Relaxed point defects in Y2Te4O11 (C2/c)

Each is one defect in a periodic cell, named by the atoms that it adds and removes. Nearby atoms may have rearranged, and its site needn't be the most stable one. Unless it was free, the lattice is the bulk crystal's, which may come from another functional.

O in place of one Y atom (O67Te24Y11, charge -3), loosely relaxed in r2SCAN:
102
Lattice="-6.2045 7.6932 -0.0051 -6.2045 -7.6932 -0.0051 -4.3643 0 15.5348" pbc="T T T"
Y -4.861 -1.253 0.509
Y -4.864 3.845 0.554
O -7.218 4.576 0.643
O -8.931 -2.84 0.747
O -7.267 -0.549 0.704
O -7.394 -5.628 0.755
O -2.81 -0.224 0.774
O -8.904 2.41 0.781
O -6.274 -2.915 1.482
O -6.514 7.148 1.504
O -6.272 2.193 1.553
Te -8.283 -1.531 1.921
Te -8.268 3.681 1.917
O -3.678 -2.88 1.982
O -9.837 -0.413 1.962
Te -2.052 1.021 1.973
O -3.703 2.135 2.038
O -11.04 2.463 2.549
O -5.003 4.905 2.49
O -5.104 -0.305 2.571
Te -11.542 -0.982 2.894
Te -5.45 -3.471 3.092
Te -5.425 1.443 3.076
O -11.607 1.356 3.312
O -7.157 -4.219 3.928
O -7.268 0.797 3.913
O -7.158 5.776 4.267
Te -8.976 1.406 4.638
Te -8.947 -3.696 4.68
Te -2.641 -1.221 4.736
O -9.349 -5.43 5.162
O -9.432 -0.307 5.174
O -9.565 4.825 5.207
O -10.845 -2.929 5.801
Te -6.223 -1.394 5.824
O -4.732 -0.255 5.818
Te -12.444 1.151 5.814
Te -6.233 3.73 5.753
O -10.914 2.247 5.898
O -8.256 -2.984 6.297
O -8.267 2.136 6.261
O -8.323 7.228 6.404
O -11.775 -0.237 6.922
O -5.568 2.364 6.895
O -5.579 -2.753 6.963
O -7.304 -5.689 7.128
O -7.324 -0.55 7.091
O -7.306 4.554 7.055
Y -9.706 -1.288 7.184
Y -3.502 1.272 7.189
Y -9.716 3.799 7.2
Y -7.076 -3.82 8.332
Y -13.286 -1.267 8.297
Y -7.067 1.332 8.284
O -9.496 0.58 8.432
O -9.471 -4.561 8.452
O -9.475 5.654 8.474
O -11.205 -2.335 8.589
O -4.994 0.223 8.604
O -11.206 2.814 8.655
O -8.513 -7.286 9.222
O -8.522 -2.14 9.235
O -8.504 2.983 9.229
Te -10.54 -3.688 9.715
O -5.886 -2.235 9.724
Te -4.342 -1.149 9.722
O -12.104 0.34 9.716
Te -10.543 1.422 9.734
O -5.874 2.895 9.706
O -7.338 -4.835 10.347
O -7.367 0.321 10.295
O -7.33 5.422 10.332
Te -7.834 -1.38 10.844
Te -14.018 1.141 10.821
Te -7.811 3.716 10.845
O -9.574 -5.909 11.465
O -9.545 -0.766 11.538
O -9.543 4.312 11.552
Te -5.107 1.1 12.277
Te -11.337 -1.467 12.442
Te -11.306 3.638 12.426
O -11.68 -4.881 12.864
O -11.68 0.295 12.857
O -11.696 5.365 12.909
O -13.07 -2.253 13.444
Te -14.676 -1.078 13.535
O -6.926 0.347 13.476
Te -8.484 1.461 13.526
O -13.093 2.899 13.485
Te -8.455 -3.659 13.559
O -4.284 0.268 13.736
O -10.475 -2.097 14.006
O -10.485 2.932 13.985
O -13.909 0.175 14.607
O -7.779 2.788 14.642
O -7.74 -2.308 14.676
O -9.523 -4.505 14.769
O -9.524 0.577 14.802
O -9.49 5.663 14.793
Y -11.787 -3.96 14.918
Y -5.618 -1.243 14.943
Y -12.02 1.255 14.941

O in place of one Y atom (O67Te24Y11, charge -5), loosely relaxed in r2SCAN:
102
Lattice="-6.2045 7.6932 -0.0051 -6.2045 -7.6932 -0.0051 -4.3643 0 15.5348" pbc="T T T"
O -7.258 4.462 0.397
Y -4.868 -1.203 0.532
Y -4.861 3.854 0.485
O -7.385 -5.666 0.704
O -8.93 -2.846 0.722
O -7.309 -0.473 0.677
O -2.843 -0.132 0.65
O -8.996 2.434 0.967
O -6.347 -2.803 1.361
O -6.266 2.179 1.412
O -6.689 6.879 1.556
O -3.541 -2.656 1.919
Te -8.246 -1.541 1.893
O -9.884 -0.535 1.893
Te -2.093 1.03 1.944
Te -8.245 3.843 1.878
O -3.691 2.217 1.966
O -5.124 4.777 2.422
O -5.054 -0.185 2.541
O -11.937 1.02 2.764
Te -5.493 -3.649 2.944
Te -11.57 -1.061 2.898
Te -5.465 1.548 3.008
O -7.308 -4.347 3.786
O -7.258 0.881 3.828
O -11.245 1.547 3.903
O -7.139 5.757 4.382
Te -8.954 -3.717 4.615
Te -8.952 1.498 4.69
Te -2.646 -1.264 4.777
O -9.404 -5.428 5.147
O -9.311 -0.247 5.183
O -9.509 4.765 5.258
O -10.853 -2.907 5.844
Te -6.226 -1.423 5.775
O -4.726 -0.291 5.822
Te -12.385 1.15 5.783
Te -6.227 3.753 5.788
O -10.812 2.156 6.129
O -8.241 -3.003 6.238
O -8.188 2.139 6.351
O -8.357 7.206 6.453
O -5.573 -2.787 6.918
O -11.76 -0.286 6.887
O -5.534 2.372 6.918
Y -9.681 -1.278 7.141
O -7.287 -0.604 7.136
O -7.277 4.553 7.125
O -7.274 -5.696 7.153
Y -3.48 1.284 7.166
Y -9.691 3.799 7.245
Y -7.057 -3.824 8.299
Y -13.26 -1.24 8.287
Y -7.035 1.31 8.264
O -9.459 -4.553 8.457
O -9.491 0.563 8.457
O -9.47 5.65 8.518
O -11.172 -2.303 8.613
O -4.956 0.249 8.62
O -11.182 2.863 8.756
O -8.497 -7.287 9.249
O -8.513 -2.154 9.239
O -8.478 2.958 9.255
Te -10.512 -3.666 9.72
O -5.883 -2.208 9.723
Te -4.331 -1.128 9.741
O -12.089 0.36 9.728
O -5.857 2.92 9.726
Te -10.512 1.423 9.76
O -7.344 -4.804 10.346
O -7.34 0.317 10.291
O -7.311 5.431 10.33
Te -7.821 -1.38 10.838
Te -13.998 1.169 10.829
Te -7.777 3.725 10.845
O -9.548 -5.901 11.481
O -9.532 -0.756 11.526
O -9.524 4.321 11.54
Te -5.115 1.133 12.277
Te -11.297 3.672 12.398
Te -11.359 -1.407 12.456
O -11.644 -4.84 12.86
O -11.664 0.353 12.908
O -11.662 5.406 12.877
O -6.912 0.379 13.403
Te -8.475 -3.614 13.539
O -13.073 -2.157 13.457
Te -14.683 -0.988 13.534
Te -8.496 1.476 13.481
O -13.081 2.975 13.508
O -4.297 0.306 13.745
O -10.454 2.945 13.928
O -10.476 -2.091 13.978
O -7.771 -2.233 14.608
O -13.936 0.292 14.59
O -7.761 2.815 14.562
O -9.494 -4.476 14.779
O -9.514 0.594 14.759
O -9.475 5.724 14.775
Y -5.632 -1.221 14.941
Y -11.758 -3.944 14.955
Y -12.059 1.384 15.029

O in place of one Y atom (O67Te24Y11, charge +2, atomic moments summing to 0.9 μB), loosely relaxed in r2SCAN:
102
Lattice="-6.2045 7.6932 -0.0051 -6.2045 -7.6932 -0.0051 -4.3643 0 15.5348" pbc="T T T"
Y -4.846 3.863 0.518
O -8.909 -2.776 0.646
Y -4.819 -1.232 0.659
O -7.39 -5.588 0.836
O -7.257 -0.494 0.798
O -7.307 4.646 0.833
O -2.806 -0.184 0.851
O -10.52 2.063 1.259
O -9.23 2.162 1.393
O -6.383 7.312 1.394
O -6.208 -2.976 1.544
O -6.347 2.172 1.484
Te -8.282 -1.564 1.921
O -9.854 -0.453 2.015
Te -2.119 1.1 2.033
O -3.746 2.206 2.029
O -3.617 -2.783 2.179
Te -8.064 4.3 2.494
O -5.044 4.899 2.52
O -11.166 2.172 2.563
O -5.053 -0.244 2.681
Te -11.582 -0.982 2.818
Te -5.511 1.507 3.047
Te -5.574 -3.672 3.16
O -7.505 5.83 3.543
O -7.234 -4.402 3.782
O -7.239 0.714 3.943
Te -8.936 1.351 4.627
Te -9.13 -3.727 4.688
Te -3.048 -1.057 4.758
O -9.459 -0.345 5.139
O -3.246 2.221 5.173
O -9.566 4.862 5.165
O -10.963 2.229 5.745
O -10.841 -3.034 5.754
Te -6.322 -1.509 5.817
O -4.703 -0.414 5.844
Te -12.461 1.075 5.758
Te -6.27 3.598 5.798
O -8.256 -3.003 6.216
O -8.27 2.128 6.249
O -8.292 7.221 6.271
O -11.779 -0.291 6.852
O -5.593 2.254 6.898
O -5.637 -2.823 6.958
O -7.308 4.508 7.046
O -7.339 -5.79 7.056
O -7.326 -0.564 7.057
Y -9.711 -1.301 7.177
Y -3.502 1.26 7.221
Y -9.745 3.777 7.16
Y -7.117 -3.963 8.266
Y -13.259 -1.32 8.265
Y -7.11 1.301 8.339
O -9.486 -4.605 8.426
O -9.51 0.552 8.422
O -9.527 5.647 8.414
O -11.194 -2.381 8.536
O -5.004 0.213 8.642
O -11.218 2.793 8.597
O -8.459 -2.211 9.143
O -8.561 -7.379 9.246
O -8.56 2.938 9.278
O -12.178 0.38 9.631
Te -10.554 -3.712 9.7
Te -4.209 -1.085 9.724
Te -10.564 1.423 9.693
O -5.909 2.876 9.7
O -5.917 -2.189 9.81
O -7.321 -4.878 10.329
O -7.408 0.226 10.335
O -7.361 5.408 10.26
Te -7.575 -1.572 10.677
Te -13.928 1.083 10.794
Te -7.791 3.725 10.846
O -10.183 -1.372 11.43
O -9.512 -5.998 11.509
O -9.529 4.342 11.623
Te -5.053 1.136 12.251
Te -11.201 3.691 12.52
O -11.593 -4.873 12.862
O -5.495 -2.277 12.943
Te -11.289 -1.258 12.864
O -12.82 -2.251 13.042
O -11.622 0.527 13.03
Te -8.359 -3.638 13.64
O -6.799 0.394 13.575
Te -8.394 1.448 13.597
Te -14.91 -0.788 13.663
O -4.192 0.316 13.805
O -13.021 2.957 13.791
O -10.413 3.029 14.117
O -10.429 -2.067 14.279
O -7.719 2.834 14.644
O -13.867 0.233 14.741
O -9.486 -4.501 14.797
O -7.742 -2.266 14.775
O -9.461 0.571 14.855
O -9.537 5.754 14.868
Y -11.734 -4.02 14.95
Y -5.677 -1.213 15.014
Y -11.949 1.416 15.138

O in place of one Y atom (O67Te24Y11, charge -2, atomic moments summing to 0.9 μB), loosely relaxed in r2SCAN:
102
Lattice="-6.2045 7.6932 -0.0051 -6.2045 -7.6932 -0.0051 -4.3643 0 15.5348" pbc="T T T"
Y -4.86 3.85 0.515
O -7.476 -5.65 0.622
Y -4.816 -1.346 0.641
O -2.802 -0.216 0.719
O -7.196 4.658 0.744
O -8.934 -2.878 0.803
O -7.206 -0.648 0.767
O -8.924 2.501 1.221
O -10.258 2.397 1.29
O -6.428 7.253 1.373
O -6.236 -3.131 1.548
O -6.303 2.161 1.462
Te -2.029 1.014 1.91
Te -8.223 -1.626 1.986
O -9.78 -0.459 2.041
O -3.729 2.167 2.01
O -3.427 -2.571 2.144
Te -8.022 4.245 2.359
O -5.076 4.952 2.502
O -5.054 -0.254 2.611
Te -11.555 -0.917 2.813
O -5.921 -5.939 2.885
Te -5.527 -4.154 3.023
Te -5.412 1.509 2.997
O -7.43 5.858 3.727
O -7.262 0.755 3.936
O -7.159 -3.969 4.142
Te -8.947 1.359 4.614
Te -9.023 -3.655 4.743
Te -2.888 -1.118 4.664
O -9.388 -5.411 5.189
O -9.475 -0.326 5.173
O -9.547 4.861 5.171
O -10.905 -2.932 5.827
Te -6.259 -1.439 5.806
Te -12.477 1.114 5.822
O -10.942 2.215 5.832
Te -6.251 3.659 5.797
O -4.701 -0.344 5.854
O -8.277 2.144 6.226
O -8.269 7.229 6.258
O -8.328 -2.948 6.357
O -5.617 -2.8 6.935
O -11.807 -0.251 6.942
O -5.577 2.302 6.905
O -7.332 -5.714 7.117
O -7.318 -0.553 7.076
O -7.328 4.524 7.057
Y -9.735 -1.279 7.223
Y -3.488 1.246 7.219
Y -9.751 3.796 7.151
Y -7.099 -3.831 8.343
Y -13.301 -1.315 8.312
Y -7.085 1.297 8.328
O -9.496 0.58 8.444
O -9.493 5.655 8.424
O -9.483 -4.592 8.479
O -11.23 -2.362 8.603
O -4.999 0.211 8.623
O -11.223 2.791 8.606
O -8.5 -7.315 9.201
O -8.537 2.967 9.241
O -8.547 -2.152 9.253
Te -10.563 -3.714 9.735
O -5.903 -2.258 9.707
Te -4.353 -1.185 9.714
O -12.103 0.323 9.725
Te -10.557 1.439 9.727
O -5.892 2.87 9.705
O -7.374 0.297 10.312
O -7.38 5.401 10.349
O -7.301 -4.867 10.355
Te -14.005 1.109 10.804
Te -7.845 -1.4 10.859
Te -7.854 3.692 10.866
O -9.563 -5.92 11.43
O -9.55 -0.769 11.559
O -9.578 4.27 11.584
Te -5.093 1.119 12.254
Te -11.327 -1.424 12.479
Te -11.316 3.586 12.519
O -11.664 -4.861 12.828
O -11.726 5.324 12.931
O -11.644 0.322 12.996
O -6.919 0.33 13.467
Te -8.428 -3.654 13.583
O -13.029 -2.186 13.557
Te -14.605 -0.985 13.634
Te -8.5 1.399 13.573
O -4.27 0.294 13.72
O -13.061 2.897 13.68
O -10.426 -2.14 13.978
O -10.484 2.948 14.101
O -7.798 2.799 14.603
O -7.741 -2.329 14.727
O -9.527 -4.516 14.757
O -13.865 0.216 14.795
O -9.465 5.693 14.799
Y -11.793 -3.94 14.885
Y -5.617 -1.202 14.898
O -9.499 0.52 14.887
Y -11.936 1.25 15.082

O in place of one Y atom (O67Te24Y11, charge -4, atomic moments summing to 0.7 μB), loosely relaxed in r2SCAN:
102
Lattice="-6.2045 7.6932 -0.0051 -6.2045 -7.6932 -0.0051 -4.3643 0 15.5348" pbc="T T T"
O -7.265 4.462 0.417
Y -4.888 -1.228 0.516
Y -4.887 3.851 0.493
O -2.861 -0.152 0.648
O -7.433 -5.62 0.704
O -8.973 -2.838 0.714
O -7.318 -0.491 0.692
O -8.989 2.394 1.034
O -6.376 -2.824 1.355
O -6.292 2.186 1.478
O -6.695 6.94 1.53
O -3.602 -2.759 1.88
Te -8.289 -1.545 1.891
O -9.901 -0.496 1.889
Te -2.122 1.028 1.92
Te -8.237 3.833 1.9
O -3.73 2.197 1.962
O -5.111 4.846 2.436
O -5.055 -0.226 2.548
Te -5.54 -3.955 2.728
O -11.927 1.163 2.669
Te -11.586 -1.006 2.864
Te -5.446 1.509 3.034
O -7.283 -4.236 3.74
O -11.213 1.725 3.801
O -7.222 0.795 3.909
O -7.127 5.752 4.371
Te -8.981 -3.691 4.636
Te -8.893 1.475 4.705
Te -2.62 -1.243 4.781
O -9.351 -5.422 5.153
O -9.379 -0.242 5.182
O -9.555 4.816 5.263
O -10.821 -2.916 5.822
Te -6.164 -1.436 5.798
O -4.699 -0.266 5.835
Te -12.348 1.15 5.833
Te -6.213 3.744 5.787
O -10.787 2.167 6.121
O -8.215 -2.986 6.227
O -8.161 2.144 6.357
O -8.31 7.235 6.443
O -11.743 -0.279 6.934
O -5.511 2.383 6.924
O -5.552 -2.774 6.981
O -7.247 -5.69 7.144
O -7.272 -0.577 7.06
O -7.266 4.565 7.103
Y -9.665 -1.278 7.164
Y -3.464 1.281 7.184
Y -9.674 3.804 7.254
Y -7.038 -3.826 8.337
Y -13.252 -1.252 8.314
Y -7.014 1.312 8.278
O -9.431 -4.551 8.459
O -9.467 0.565 8.458
O -9.447 5.658 8.52
O -11.164 -2.322 8.605
O -4.951 0.233 8.619
O -11.169 2.848 8.755
O -8.481 -7.275 9.244
O -8.489 -2.137 9.221
O -8.46 2.966 9.247
Te -10.504 -3.679 9.722
O -5.867 -2.219 9.743
Te -4.321 -1.135 9.748
O -12.072 0.35 9.746
O -5.835 2.899 9.726
Te -10.496 1.414 9.767
O -7.33 0.314 10.295
O -7.306 5.423 10.348
O -7.333 -4.809 10.369
Te -7.825 -1.378 10.841
Te -13.997 1.163 10.838
Te -7.789 3.718 10.856
O -9.55 -5.909 11.481
O -9.541 -0.753 11.509
O -9.534 4.304 11.539
Te -5.119 1.13 12.269
Te -11.369 -1.398 12.444
Te -11.314 3.652 12.411
O -11.644 -4.84 12.848
O -11.669 0.357 12.916
O -11.675 5.391 12.872
O -6.928 0.384 13.409
Te -8.496 -3.629 13.545
O -13.08 -2.164 13.457
Te -14.699 -0.999 13.535
Te -8.521 1.468 13.489
O -13.098 2.965 13.533
O -4.307 0.3 13.74
O -10.474 2.939 13.95
O -10.488 -2.086 13.967
O -7.784 -2.231 14.587
O -13.95 0.277 14.596
O -7.791 2.823 14.557
O -9.521 -4.451 14.815
O -9.532 0.6 14.788
O -9.498 5.715 14.776
Y -11.815 -3.914 14.904
Y -5.651 -1.231 14.912
Y -12.079 1.367 15.038

O in place of one Te atom (O67Te23Y12, charge +2), loosely relaxed in r2SCAN:
102
Lattice="-6.2045 7.6932 -0.0051 -6.2045 -7.6932 -0.0051 -4.3643 0 15.5348" pbc="T T T"
Y -4.917 -1.249 0.622
O -7.295 -0.557 0.637
Y -11.095 1.255 0.641
Y -4.883 3.873 0.607
O -7.285 -5.732 0.7
O -7.276 4.522 0.66
O -9.014 -2.76 0.826
O -2.83 -0.221 0.823
O -9.029 2.336 0.838
O -6.333 -2.977 1.497
O -6.339 2.158 1.469
O -6.346 7.231 1.493
O -3.687 -2.889 1.949
Te -8.357 -1.391 1.947
O -9.915 -0.322 1.928
O -3.692 2.258 1.918
Te -2.184 1.124 1.974
Te -8.355 3.685 1.962
O -5.118 -5.411 2.616
O -5.156 -0.261 2.601
O -5.123 4.819 2.596
Te -5.59 -3.697 3.101
Te -11.831 -1.178 3.102
Te -5.634 1.451 3.094
O -7.305 -4.378 3.847
O -7.348 0.801 3.832
O -7.346 5.826 3.813
Te -9.047 -3.679 4.613
Te -2.885 -1.196 4.636
Te -9.072 1.496 4.671
O -9.54 -0.234 5.095
O -3.332 2.299 5.065
O -9.538 4.799 5.2
O -10.927 -2.846 5.655
Te -12.456 1.08 5.713
O -4.701 -0.392 5.794
O -10.94 2.245 5.772
Te -6.273 3.735 5.767
Te -6.249 -1.504 5.852
O -8.263 7.274 6.141
O -8.302 -3.021 6.24
O -8.308 2.142 6.285
O -7.373 -5.739 6.938
O -11.792 -0.203 6.903
O -5.579 2.388 6.889
O -7.342 -0.536 7.008
O -7.33 4.593 7.038
O -5.645 -2.792 7.088
Y -9.722 -1.264 7.093
Y -3.518 1.263 7.071
Y -9.747 3.817 7.251
Y -7.083 1.336 8.231
Y -7.135 -4.034 8.262
Y -13.231 -1.256 8.34
O -11.186 -2.455 8.398
O -9.441 -4.676 8.519
O -5.04 0.199 8.539
O -9.401 0.508 8.488
O -9.442 5.587 8.54
O -11.304 2.661 8.624
O -8.629 -7.405 9.001
O -8.471 -2.181 9.034
O -8.521 2.972 9.205
Te -10.592 -3.704 9.64
Te -3.857 -0.743 9.645
Te -10.596 1.29 9.72
O -5.896 2.824 9.723
O -11.923 0.016 9.765
O -5.995 -2.405 10.135
O -13.387 -2.351 10.387
O -7.255 0.31 10.426
Te -7.54 -1.487 10.463
O -7.366 -4.64 10.602
Te -7.765 3.641 10.793
O -8.026 -5.603 11.29
O -9.456 4.388 11.628
O -9.159 -5.101 11.844
O -8.571 -1.834 11.924
Te -11.203 3.813 12.346
Te -11.419 -1.521 12.527
Te -5.254 1.107 12.612
O -11.647 -4.804 13.006
O -11.519 0.251 12.971
O -11.594 5.499 12.977
O -13.031 -2.102 13.492
Te -14.731 -0.984 13.524
O -6.82 0.475 13.552
Te -8.593 1.584 13.571
O -13.039 3.05 13.647
Te -8.451 -3.673 13.671
O -10.396 2.928 13.899
O -10.438 -7.297 14.049
O -10.44 -2.253 14.005
O -13.982 0.314 14.624
O -7.794 2.884 14.634
O -7.802 -2.271 14.708
O -9.437 5.721 14.804
O -9.502 -4.561 14.923
O -9.483 0.619 14.872
Y -11.896 1.341 14.974
Y -11.871 -3.856 15.088
Y -5.679 -1.305 15.053

O in place of one Te atom (O67Te23Y12, charge +4), loosely relaxed in r2SCAN:
102
Lattice="-6.2045 7.6932 -0.0051 -6.2045 -7.6932 -0.0051 -4.3643 0 15.5348" pbc="T T T"
Y -4.967 4.025 0.388
O -7.324 -0.537 0.595
Y -11.086 1.345 0.552
O -7.332 4.644 0.556
O -7.322 -5.694 0.66
O -9.062 -2.736 0.722
Y -4.954 -1.234 0.678
O -2.83 -0.21 0.818
O -9.029 2.407 0.765
O -6.27 2.257 1.298
O -6.404 -2.944 1.526
O -6.412 7.339 1.451
O -10.023 -0.369 1.778
Te -8.419 -1.387 1.864
Te -8.361 3.761 1.894
O -3.739 -2.857 1.951
Te -2.047 1.04 1.958
O -3.707 2.217 1.971
O -5.158 4.83 2.473
O -5.153 -5.42 2.555
O -5.222 -0.126 2.617
Te -5.377 1.69 2.858
Te -11.796 -1.153 2.999
Te -5.643 -3.735 3.103
O -8.143 1.546 3.653
O -7.337 5.918 3.74
O -7.347 -4.43 3.845
Te -2.907 -1.273 4.549
Te -9.049 -3.689 4.68
Te -9.15 1.293 5.129
O -3.398 2.278 5.065
O -9.493 -0.488 5.219
O -9.39 4.746 5.229
O -10.772 2.136 5.492
Te -12.685 0.788 5.726
O -10.859 -2.945 5.824
O -4.593 -0.494 5.846
Te -6.194 -1.546 5.866
Te -6.232 3.672 5.904
O -8.191 7.32 6.016
O -8.237 -3.091 6.3
O -8.284 2.101 6.54
O -7.365 -5.796 6.915
O -11.805 -0.294 6.945
O -5.571 -2.896 7.009
O -7.28 -0.567 7.022
O -5.606 2.308 7.04
Y -3.546 1.243 7.131
O -7.288 4.589 7.136
Y -9.644 -1.461 7.323
Y -9.671 3.868 7.349
Y -7.078 -4.075 8.274
O -9.412 -4.704 8.544
Y -13.187 -1.32 8.516
O -9.355 0.423 8.546
Y -7.033 1.168 8.486
O -11.241 2.543 8.536
O -11.164 -2.521 8.577
O -5.005 0.132 8.567
O -9.346 5.544 8.64
O -8.614 -7.447 8.992
O -8.326 -2.238 9.234
O -8.487 2.924 9.319
Te -3.842 -0.788 9.705
Te -10.546 1.263 9.746
Te -10.529 -3.815 9.765
O -5.709 -2.482 9.82
O -11.886 -0.006 9.845
O -5.851 2.723 9.887
O -13.371 -2.374 10.527
O -7.287 -4.206 10.654
Te -7.223 -1.899 10.716
O -7.108 -0.063 10.663
Te -7.815 3.635 10.929
O -7.93 -5.256 11.429
O -9.498 4.442 11.686
O -9.097 -4.795 12.044
O -8.521 -2.129 12.083
Te -11.274 3.723 12.262
Te -11.466 -1.468 12.404
O -5.73 -2.162 12.53
Te -5.302 1.172 12.497
O -11.502 0.277 12.944
O -11.736 -4.766 12.958
O -13.032 -2.026 13.436
Te -14.743 -0.866 13.38
O -6.832 0.509 13.528
Te -8.536 -3.494 13.615
Te -8.592 1.544 13.563
O -13.068 3.317 13.587
O -10.417 -2.341 13.832
O -4.263 0.429 13.923
O -10.49 3.03 13.901
O -14.009 0.378 14.547
O -7.84 2.877 14.623
O -9.547 5.787 14.562
O -7.895 -2.132 14.697
O -9.535 -4.482 14.839
Y -5.771 -1.257 14.885
O -9.5 0.602 14.862
Y -11.917 1.375 14.927
Y -11.904 -3.838 15.012

O in place of one Te atom (O67Te23Y12, charge -2), loosely relaxed in r2SCAN:
102
Lattice="-6.2045 7.6932 -0.0051 -6.2045 -7.6932 -0.0051 -4.3643 0 15.5348" pbc="T T T"
Y -4.891 -1.301 0.52
Y -4.915 3.879 0.537
Y -11.123 1.319 0.579
O -7.31 -0.529 0.704
O -7.291 4.601 0.694
O -7.302 -5.622 0.764
O -2.82 -0.188 0.842
O -9.023 2.357 0.843
O -9.043 -2.744 0.852
O -6.354 -2.934 1.528
O -6.337 2.175 1.473
O -6.34 7.313 1.523
O -3.702 -2.868 1.991
Te -8.361 -1.399 1.977
O -9.92 -0.3 2.002
Te -2.171 1.15 1.986
O -3.721 2.261 1.994
Te -8.357 3.716 1.953
O -5.135 -5.37 2.615
O -5.132 -0.265 2.557
O -5.135 4.853 2.576
Te -5.6 -3.658 3.117
Te -11.79 -1.129 3.087
Te -5.588 1.446 3.065
O -7.32 0.77 3.844
O -7.33 5.894 3.831
O -7.318 -4.315 3.898
Te -2.855 -1.159 4.631
Te -9.07 -3.632 4.7
Te -9.052 1.439 4.664
O -9.481 -0.278 5.196
O -3.354 2.345 5.16
O -9.483 4.824 5.17
O -10.918 -2.864 5.728
Te -12.448 1.091 5.745
O -10.891 2.21 5.728
Te -6.273 -1.439 5.819
O -4.722 -0.337 5.773
Te -6.238 3.669 5.804
O -2.071 -0.392 6.174
O -8.263 2.146 6.242
O -8.309 -2.954 6.308
O -7.335 -5.619 6.884
O -5.587 -2.793 6.923
O -11.81 -0.194 6.959
O -5.579 2.352 6.973
O -7.318 4.585 7.014
O -7.327 -0.561 7.093
Y -3.476 1.254 7.18
Y -9.687 3.81 7.217
Y -9.716 -1.226 7.27
Y -7.065 -3.896 8.309
O -11.169 -2.566 8.437
Y -13.223 -1.344 8.428
Y -7.091 1.275 8.381
O -9.367 -4.653 8.524
O -9.451 0.604 8.515
O -11.21 2.73 8.459
O -9.425 5.675 8.469
O -4.979 0.173 8.555
O -14.569 0.41 8.996
O -8.446 3.026 9.193
O -8.487 -2.183 9.323
Te -10.515 -3.764 9.712
O -5.808 -2.296 9.739
Te -4.303 -1.132 9.726
O -11.739 -0.251 9.73
Te -10.78 1.34 9.717
O -5.788 2.746 9.791
O -13.119 2.103 9.856
O -14.189 1.234 10.167
O -7.235 0.248 10.38
O -7.206 5.288 10.412
Te -7.747 -1.436 10.92
Te -7.805 3.609 10.867
O -9.505 4.323 11.592
O -9.424 -0.769 11.732
O -9.285 -5.501 12.337
Te -11.229 -1.408 12.43
Te -11.264 3.706 12.447
Te -4.725 1.338 12.54
O -11.669 0.304 12.937
O -11.612 5.453 12.917
O -11.842 -4.806 13.026
Te -8.468 -3.726 13.544
O -13.116 -2.163 13.563
Te -14.642 -1.029 13.557
O -6.912 0.281 13.584
Te -8.389 1.431 13.596
O -13.042 2.979 13.628
O -10.463 3.017 14.022
O -10.51 -2.11 14.053
O -10.488 -7.205 14.204
O -7.78 -2.332 14.71
O -13.972 0.269 14.739
O -9.515 0.583 14.845
O -7.781 2.784 14.77
O -9.487 5.733 14.81
O -9.524 -4.474 14.919
Y -5.732 -1.246 14.927
Y -11.889 1.314 14.946
Y -11.917 -3.78 14.994

O in place of one Te atom (O67Te23Y12, charge -4), loosely relaxed in r2SCAN:
102
Lattice="-6.2045 7.6932 -0.0051 -6.2045 -7.6932 -0.0051 -4.3643 0 15.5348" pbc="T T T"
Y -4.937 -1.364 0.459
Y -11.175 1.268 0.544
Y -4.971 3.822 0.468
O -7.352 -5.657 0.743
O -7.355 -0.558 0.725
O -7.353 4.569 0.678
O -9.092 -2.795 0.847
O -2.858 -0.255 0.809
O -9.065 2.302 0.853
O -6.383 -2.975 1.494
O -6.373 2.149 1.464
O -6.391 7.294 1.517
Te -2.21 1.086 1.944
Te -8.393 3.675 1.94
O -3.746 -2.92 1.956
Te -8.415 -1.448 1.968
O -9.966 -0.346 2.002
O -3.766 2.199 1.958
O -5.156 -0.304 2.522
O -5.197 4.812 2.534
O -5.166 -5.416 2.591
Te -5.602 1.406 3.033
Te -5.616 -3.695 3.071
Te -11.858 -1.18 3.075
O -7.337 -4.333 3.84
O -7.342 0.755 3.796
O -7.391 5.855 3.777
Te -9.088 -3.661 4.621
Te -2.923 -1.161 4.642
Te -9.048 1.429 4.651
O -9.491 -5.383 5.135
O -9.472 -0.285 5.169
O -9.505 4.808 5.178
O -10.899 -2.881 5.705
O -4.662 -0.446 5.808
Te -12.44 1.098 5.785
O -10.865 2.199 5.752
Te -6.242 3.684 5.787
Te -6.247 -1.564 5.863
O -2.037 -0.388 6.115
O -8.293 -2.923 6.168
O -8.225 2.151 6.204
O -11.769 -0.254 6.893
O -5.538 2.378 6.926
O -7.276 -5.695 7.044
O -5.622 -2.899 7.004
O -7.281 -0.55 7.03
O -7.289 4.603 7.019
Y -9.639 -1.28 7.246
Y -3.417 1.274 7.198
Y -9.681 3.773 7.229
Y -13.225 -1.265 8.412
O -9.353 0.573 8.443
Y -7.012 1.293 8.362
O -11.102 -2.494 8.5
O -4.976 0.258 8.509
O -11.119 2.643 8.52
O -9.488 5.511 8.493
O -9.287 -4.627 8.551
Y -6.966 -4.022 8.657
O -8.655 -7.547 8.915
O -8.396 -2.101 9.202
O -8.394 2.985 9.203
Te -3.977 -0.877 9.638
Te -10.428 -3.727 9.744
O -5.786 -2.038 9.746
O -11.811 -0.015 9.675
Te -10.538 1.318 9.747
O -5.684 2.786 9.783
O -7.203 0.32 10.345
O -12.999 2.363 10.403
O -7.267 5.364 10.372
Te -7.395 -1.489 10.72
Te -7.831 3.684 10.88
O -7.213 -4.021 10.967
O -9.532 4.284 11.558
O -9.454 -0.667 11.917
O -9.294 -5.656 12.277
Te -11.127 -1.357 12.427
Te -11.398 3.571 12.434
Te -4.774 1.288 12.531
O -11.691 5.339 12.898
O -11.833 -4.825 12.991
O -11.843 0.255 12.982
Te -8.528 -3.801 13.467
Te -8.463 1.354 13.536
O -13.254 -2.325 13.581
Te -14.676 -1.117 13.564
O -6.962 0.245 13.567
O -13.093 2.918 13.641
O -10.592 -2.13 14.108
O -10.543 2.965 14.067
O -4.357 0.434 14.199
O -7.839 -2.4 14.654
O -7.84 2.711 14.725
O -14.033 0.184 14.768
O -9.573 0.525 14.815
O -9.589 5.695 14.808
O -9.56 -4.556 14.865
Y -11.985 -3.823 14.939
Y -5.795 -1.315 14.859
Y -11.942 1.261 14.946
